Relaxed structures: F-43m BeTe(110) on Pbam PbZrO3(100)

4 cells of BeTe(110) on 1 of PbZrO3(100), with [1-10] along [001]; the film is strained by +4.6% and +2.6% in the plane and −1.5% along its normal. The learned potential PET-MAD placed the film on the substrate, for up to three pairs of terminations. DFT then relaxed up to 6 Å on each side of the interface, with the rest of the substrate held and the rest of the film rigid, and the same atoms of each slab alone.

The interface (40 Be, 84 O, 28 Pb, 40 Te and 28 Zr atoms), relaxed in r2SCAN+rVV10:
220
Lattice="8.193 0 0 0 11.8044 0 0 0 56" pbc="T T F"
O 0.007 1.377 7.528
O 4.104 1.502 7.583
Zr 2.041 1.475 8.121
Zr 6.163 1.473 8.121
Pb 8.182 10.057 8.205
Pb 4.089 4.586 8.395
O 2.058 3.02 9.232
O 6.141 3.011 9.241
O 6.246 11.742 9.317
O 1.964 11.758 9.333
O 2.587 5.87 9.524
O 5.597 5.867 9.524
O 1.409 8.964 9.507
O 6.775 8.955 9.508
Pb 8.192 7.52 10.607
Pb 4.096 7.162 10.671
O 4.095 3.99 10.87
Zr 1.996 4.463 10.909
Zr 6.194 4.461 10.908
O 8.192 4.584 10.866
Zr 2.071 10.354 10.881
Zr 6.12 10.352 10.882
O 4.096 9.983 11.001
Pb 8.191 1.55 11.149
Pb 4.093 1.709 11.219
O 0 10.818 11.293
O 1.896 2.721 12.138
O 6.296 2.724 12.142
O 2.292 5.879 12.393
O 5.897 5.881 12.392
O 1.703 8.872 12.409
O 6.491 8.872 12.408
O 2.407 11.7 12.454
O 5.786 11.702 12.45
O 0 1.11 13.529
Pb 4.096 10.354 13.542
Pb 0 10.284 13.585
O 4.096 1.858 13.672
Zr 2.051 7.371 13.774
Zr 6.142 7.371 13.774
Zr 2.051 1.469 13.873
Zr 6.142 1.469 13.873
O 4.096 7.76 13.975
Pb 0 4.382 14.062
Pb 4.096 4.452 14.105
O 0 7.013 14.118
O 1.786 3.086 15.112
O 6.407 3.086 15.112
O 2.232 0 15.294
O 5.961 0 15.294
O 2.439 5.902 15.294
O 5.754 5.902 15.294
O 1.786 8.718 15.475
O 6.407 8.718 15.475
O 0 4.792 16.47
Pb 0 7.422 16.525
Pb 4.096 7.352 16.482
O 4.096 4.045 16.612
Zr 2.051 10.335 16.714
Zr 6.142 10.335 16.714
Zr 2.051 4.433 16.814
Zr 6.142 4.433 16.814
O 4.096 9.947 16.915
Pb 0 1.52 17.003
Pb 4.096 1.45 17.045
O 0 10.694 17.058
O 1.786 2.816 18.052
O 6.407 2.816 18.052
O 2.439 0 18.234
O 5.754 0 18.234
O 2.232 5.902 18.234
O 5.961 5.902 18.234
O 1.786 8.989 18.416
O 6.407 8.989 18.416
O 0 1.11 19.41
Pb 4.096 10.354 19.423
Pb 0 10.284 19.465
O 4.096 1.858 19.552
Zr 2.051 7.371 19.654
Zr 6.142 7.371 19.654
Zr 2.051 1.469 19.754
Zr 6.142 1.469 19.754
Pb 0 4.382 19.943
O 4.096 7.76 19.856
Pb 4.096 4.452 19.985
O 0 7.013 19.998
O 1.786 3.086 20.992
O 6.407 3.086 20.992
O 2.232 0 21.174
O 5.961 0 21.174
O 2.439 5.902 21.174
O 5.754 5.902 21.174
O 1.786 8.718 21.356
O 6.407 8.718 21.356
O 0 4.792 22.35
Pb 0 7.422 22.406
Pb 4.096 7.352 22.363
O 4.096 4.045 22.493
Zr 2.051 10.335 22.594
Zr 6.142 10.335 22.594
Zr 2.051 4.433 22.694
Zr 6.142 4.433 22.694
O 4.096 9.947 22.796
Pb 4.097 1.343 22.855
Pb 0 1.442 22.947
O 0 10.622 22.945
O 2.38 0.13 23.988
O 5.814 0.131 23.988
O 1.671 2.941 24.083
O 6.522 2.942 24.084
O 2.256 5.944 24.067
O 5.938 5.945 24.066
O 1.913 9.117 24.356
O 6.28 9.118 24.356
O 0 0.97 25.229
Pb 4.096 10.073 25.236
Pb 0 10.213 25.325
O 4.097 1.778 25.513
O 4.097 7.811 25.482
Zr 2.075 1.456 25.604
Zr 6.118 1.455 25.605
Zr 2.014 7.341 25.559
Zr 6.179 7.34 25.559
Pb 8.192 4.269 25.74
O 0 7.341 25.653
Pb 4.095 4.631 25.808
O 1.445 2.893 26.911
O 6.75 2.891 26.913
O 2.617 5.949 26.922
O 5.576 5.948 26.92
O 1.92 11.79 27.138
O 6.273 11.789 27.137
O 2.145 8.823 27.268
O 6.05 8.822 27.269
Pb 4.097 7.211 28.142
Pb 0.002 1.923 28.305
Zr 2.035 10.344 28.39
Zr 6.16 10.343 28.39
O 4.098 10.234 29.128
O 0.001 10.249 29.154
Be 0.001 10.786 30.619
Be 4.098 10.793 30.581
Te 2.031 6.158 30.737
Te 6.165 6.159 30.736
Te 2.073 0.431 30.826
Te 6.123 0.431 30.826
Be 0.001 5.05 31.341
Be 4.098 5.063 31.341
Te 0.002 9.149 32.624
Te 4.098 9.145 32.611
Be 2.05 7.713 32.698
Be 6.146 7.713 32.698
Be 2.058 1.766 32.825
Be 6.138 1.766 32.825
Te 0.001 3.183 32.791
Te 4.098 3.198 32.799
Be 0.001 10.592 34.648
Be 4.098 10.588 34.644
Te 2.051 0.249 34.725
Te 6.144 0.249 34.724
Be 0.001 4.764 34.735
Be 4.098 4.762 34.737
Te 2.049 6.211 34.693
Te 6.146 6.211 34.693
Be 2.049 1.774 36.661
Be 6.145 1.774 36.661
Te 0.001 3.233 36.66
Te 4.098 3.233 36.66
Be 2.049 7.676 36.661
Be 6.145 7.676 36.661
Te 0.001 9.135 36.66
Te 4.098 9.135 36.66
Te 2.049 0.282 38.627
Te 6.146 0.282 38.627
Be 0 4.725 38.628
Be 4.097 4.725 38.628
Te 2.049 6.184 38.627
Te 6.146 6.184 38.627
Be 0 10.627 38.628
Be 4.097 10.627 38.628
Be 2.049 1.774 40.594
Be 6.145 1.774 40.594
Te 0.001 3.233 40.593
Te 4.098 3.233 40.593
Be 2.049 7.676 40.594
Be 6.145 7.676 40.594
Te 0.001 9.135 40.593
Te 4.098 9.135 40.593
Te 2.049 0.282 42.56
Te 6.146 0.282 42.56
Be 0 4.725 42.561
Be 4.097 4.725 42.561
Te 2.049 6.184 42.56
Te 6.146 6.184 42.56
Be 0 10.627 42.561
Be 4.097 10.627 42.561
Be 2.05 1.782 44.511
Be 6.146 1.782 44.511
Te 0.003 3.241 44.52
Te 4.1 3.241 44.52
Be 2.05 7.684 44.511
Be 6.146 7.684 44.511
Te 0.003 9.143 44.52
Te 4.1 9.143 44.52
Te 2.052 0.267 46.48
Te 6.149 0.267 46.48
Be 0.003 4.722 46.525
Be 4.099 4.722 46.525
Te 2.052 6.169 46.48
Te 6.149 6.169 46.48
Be 0.003 10.624 46.525
Be 4.099 10.624 46.525
Be 2.051 2.185 47.915
Be 6.148 2.185 47.915
Be 2.051 8.087 47.915
Be 6.148 8.087 47.915
Te 0.004 3.297 48.522
Te 4.101 3.297 48.522
Te 0.004 9.2 48.522
Te 4.101 9.2 48.522

The strained slab of F-43m BeTe(110) alone (40 Be and 40 Te atoms), relaxed in r2SCAN+rVV10:
80
Lattice="8.193 0 0 0 11.8044 0 0 0 32" pbc="T T F"
Te 2.051 0.347 7.089
Te 6.146 0.347 7.089
Te 2.05 6.249 7.089
Te 6.146 6.25 7.089
Be 0 5.137 7.696
Be 4.097 5.137 7.696
Be 0 11.04 7.696
Be 4.097 11.039 7.695
Be 2.048 1.772 9.085
Be 6.145 1.772 9.085
Te 0.001 3.219 9.13
Te 4.098 3.218 9.13
Be 2.048 7.675 9.085
Be 6.145 7.675 9.085
Te 0.001 9.121 9.13
Te 4.098 9.121 9.13
Te 2.049 0.291 11.091
Te 6.146 0.291 11.091
Be -0.001 4.734 11.099
Be 4.096 4.734 11.099
Te 2.049 6.193 11.091
Te 6.146 6.193 11.091
Be -0.001 10.637 11.099
Be 4.096 10.636 11.099
Te 4.095 3.234 13.05
Te 8.192 3.234 13.05
Te 4.095 9.136 13.05
Te 8.192 9.136 13.05
Be 2.046 1.775 13.051
Be 6.143 1.775 13.051
Be 2.046 7.677 13.051
Be 6.143 7.677 13.051
Te 2.047 0.283 15.016
Te 6.143 0.283 15.016
Be 4.094 4.726 15.017
Be 8.191 4.726 15.017
Te 2.047 6.185 15.016
Te 6.143 6.185 15.016
Be 4.094 10.628 15.017
Be 8.191 10.628 15.017
Be 2.046 1.775 16.984
Be 6.143 1.775 16.984
Te 4.095 3.234 16.983
Te 8.192 3.234 16.983
Be 2.046 7.677 16.984
Be 6.143 7.677 16.984
Te 4.095 9.136 16.983
Te 8.192 9.136 16.983
Te 2.047 0.283 18.95
Te 6.143 0.283 18.95
Te 2.047 6.185 18.95
Te 6.143 6.185 18.95
Be 4.094 4.726 18.951
Be 8.191 4.726 18.951
Be 4.094 10.628 18.951
Be 8.191 10.628 18.951
Be 2.047 1.783 20.9
Be 6.144 1.783 20.9
Te 0.001 3.242 20.909
Te 4.097 3.242 20.909
Be 2.047 7.685 20.9
Be 6.144 7.685 20.9
Te 0.001 9.144 20.909
Te 4.097 9.144 20.909
Te 2.05 0.268 22.869
Te 6.146 0.268 22.869
Be 0 4.723 22.915
Be 4.097 4.723 22.915
Te 2.05 6.17 22.869
Te 6.146 6.17 22.869
Be 0 10.625 22.915
Be 4.097 10.625 22.915
Be 2.049 2.186 24.304
Be 6.145 2.186 24.304
Be 2.049 8.088 24.304
Be 6.145 8.088 24.304
Te 0.002 3.298 24.911
Te 4.099 3.298 24.911
Te 0.002 9.2 24.911
Te 4.099 9.2 24.911

The interface (40 Be, 84 O, 28 Pb, 40 Te and 28 Zr atoms), relaxed in r2SCAN+rVV10:
220
Lattice="8.193 0 0 0 11.8044 0 0 0 56" pbc="T T F"
O 0.012 1.425 7.57
O 4.096 1.377 7.633
Zr 2.069 1.296 8.185
Zr 6.126 1.264 8.173
Pb 8.155 4.048 8.328
Pb 4.178 4.566 8.389
Pb 8.129 7.485 9.034
O 6.296 2.93 9.152
O 1.898 2.95 9.197
O 2.515 5.718 9.371
O 5.843 5.673 9.35
O 2.061 11.709 9.461
O 6.102 11.785 9.548
O 6.601 8.797 9.654
O 1.728 8.575 9.879
O 0.02 4.567 10.548
Pb 3.655 7.378 10.521
O 4.118 3.993 10.768
Zr 6.157 10.19 10.934
Zr 2.071 4.438 10.994
Zr 6.132 4.52 11.021
Zr 1.995 10.26 10.954
O 4.073 9.98 11.108
Pb 4.146 1.39 11.31
Pb 8.167 1.464 11.269
O 8.188 10.736 11.38
O 6.383 2.796 12.215
O 1.809 2.853 12.266
O 2.296 5.982 12.308
O 2.432 0.032 12.424
O 5.747 0.02 12.44
O 5.976 5.851 12.48
O 1.865 9.049 12.716
O 6.354 9.026 12.682
O 0 1.11 13.607
Pb 4.096 10.354 13.62
O 4.096 1.858 13.75
Pb 0 10.284 13.663
Zr 2.051 7.371 13.851
Zr 6.142 7.371 13.851
Zr 2.051 1.469 13.951
Zr 6.142 1.469 13.951
Pb 0 4.382 14.14
O 4.096 7.76 14.053
Pb 4.096 4.452 14.183
O 0 7.013 14.196
O 1.786 3.086 15.19
O 6.407 3.086 15.19
O 2.232 0 15.372
O 5.961 0 15.372
O 2.439 5.902 15.372
O 5.754 5.902 15.372
O 1.786 8.718 15.553
O 6.407 8.718 15.553
O 0 4.792 16.547
Pb 0 7.422 16.603
Pb 4.096 7.352 16.56
O 4.096 4.045 16.69
Zr 2.051 10.335 16.792
Zr 6.142 10.335 16.792
Zr 2.051 4.433 16.892
Zr 6.142 4.433 16.892
O 4.096 9.947 16.993
Pb 0 1.52 17.08
Pb 4.096 1.45 17.123
O 0 10.694 17.136
O 1.786 2.816 18.13
O 6.407 2.816 18.13
O 2.439 0 18.312
O 5.754 0 18.312
O 2.232 5.902 18.312
O 5.961 5.902 18.312
O 1.786 8.989 18.494
O 6.407 8.989 18.494
O 0 1.11 19.488
Pb 0 10.284 19.543
Pb 4.096 10.354 19.5
O 4.096 1.858 19.63
Zr 2.051 7.371 19.732
Zr 6.142 7.371 19.732
Zr 2.051 1.469 19.832
Zr 6.142 1.469 19.832
O 4.096 7.76 19.933
Pb 0 4.382 20.021
Pb 4.096 4.452 20.063
O 0 7.013 20.076
O 1.786 3.086 21.07
O 6.407 3.086 21.07
O 2.232 0 21.252
O 5.961 0 21.252
O 2.439 5.902 21.252
O 5.754 5.902 21.252
O 1.786 8.718 21.434
O 6.407 8.718 21.434
O 0 4.792 22.428
Pb 4.096 7.352 22.441
Pb 0 7.422 22.483
O 4.096 4.045 22.571
Zr 2.051 10.335 22.672
Zr 6.142 10.335 22.672
Zr 2.051 4.433 22.772
Zr 6.142 4.433 22.772
O 4.096 9.947 22.874
Pb 4.043 1.434 23.049
Pb 8.161 1.516 22.997
O 0.002 10.617 23.032
O 1.802 2.778 23.954
O 6.489 2.901 24.104
O 6.015 5.974 24.126
O 5.749 0.016 24.162
O 2.424 11.787 24.195
O 2.284 5.821 24.308
O 1.889 8.994 24.378
O 6.331 9.06 24.429
O 8.175 1.058 25.321
Pb 4.119 10.339 25.295
Pb 8.191 10.239 25.387
O 4.058 1.81 25.516
Zr 6.12 7.343 25.554
Zr 2.048 7.37 25.632
Zr 1.981 1.446 25.744
Zr 6.106 1.509 25.786
O 0.013 7.388 25.925
O 4.13 7.748 25.856
Pb 7.948 4.237 26.015
Pb 3.553 4.346 26.115
O 1.741 3.168 26.728
O 6.549 2.945 27.006
O 2.125 0.013 27.226
O 2.38 6.057 27.219
O 6.05 11.732 27.156
O 6.063 6.145 27.259
O 2.037 8.914 27.357
O 6.396 8.886 27.451
Pb 7.893 7.063 28.248
Pb 4.088 7.158 28.213
Zr 2.088 10.411 28.508
Zr 6.21 10.445 28.532
O 4.15 10.335 29.242
O 0.054 10.437 29.29
Te 2.104 2.167 30.571
Te 6.197 2.154 30.568
Be 4.133 9.7 30.664
Be 0.067 9.762 30.694
Te 2.08 8.237 30.837
Te 6.22 8.257 30.881
Be 0.051 3.291 31.163
Be 4.154 3.288 31.181
Te 0.056 5.23 32.623
Te 4.152 5.239 32.622
Be 2.109 0.82 32.67
Be 6.196 0.821 32.672
Be 2.099 6.703 32.707
Be 6.207 6.687 32.725
Te 0.058 11.21 32.706
Te 4.152 11.192 32.679
Te 2.105 2.311 34.645
Te 6.197 2.312 34.647
Be 0.056 9.665 34.628
Be 4.149 9.666 34.621
Be 0.054 3.749 34.653
Be 4.15 3.753 34.654
Te 2.103 8.19 34.661
Te 6.199 8.191 34.666
Be 2.103 0.807 36.608
Be 6.199 0.807 36.608
Te 0.055 5.25 36.608
Te 4.152 5.25 36.608
Be 2.103 6.709 36.608
Be 6.199 6.709 36.608
Te 0.055 11.152 36.608
Te 4.152 11.152 36.608
Te 2.103 2.299 38.574
Te 6.2 2.299 38.574
Be 0.054 3.758 38.575
Be 4.151 3.758 38.575
Te 2.103 8.201 38.574
Te 6.2 8.201 38.574
Be 0.054 9.66 38.575
Be 4.151 9.66 38.575
Be 2.103 0.807 40.542
Be 6.199 0.807 40.542
Te 0.055 5.25 40.541
Te 4.152 5.25 40.541
Be 2.103 6.709 40.542
Be 6.199 6.709 40.542
Te 0.055 11.152 40.541
Te 4.152 11.152 40.541
Te 2.103 2.299 42.507
Te 6.2 2.299 42.507
Be 0.054 3.758 42.508
Be 4.151 3.758 42.508
Te 2.103 8.201 42.507
Te 6.2 8.201 42.507
Be 0.054 9.66 42.508
Be 4.151 9.66 42.508
Be 2.104 0.799 44.458
Be 6.2 0.799 44.458
Te 0.057 5.242 44.467
Te 4.154 5.242 44.467
Be 2.104 6.701 44.458
Be 6.2 6.701 44.458
Te 0.057 11.145 44.467
Te 4.154 11.145 44.467
Te 2.106 2.314 46.427
Te 6.202 2.314 46.427
Te 2.106 8.216 46.427
Te 6.202 8.216 46.427
Be 0.057 3.761 46.472
Be 4.153 3.761 46.472
Be 0.057 9.663 46.472
Be 4.153 9.663 46.472
Be 2.105 0.396 47.862
Be 6.202 0.396 47.862
Be 2.105 6.298 47.862
Be 6.202 6.298 47.862
Te 0.058 5.186 48.469
Te 4.155 5.186 48.469
Te 0.058 11.088 48.469
Te 4.155 11.088 48.469
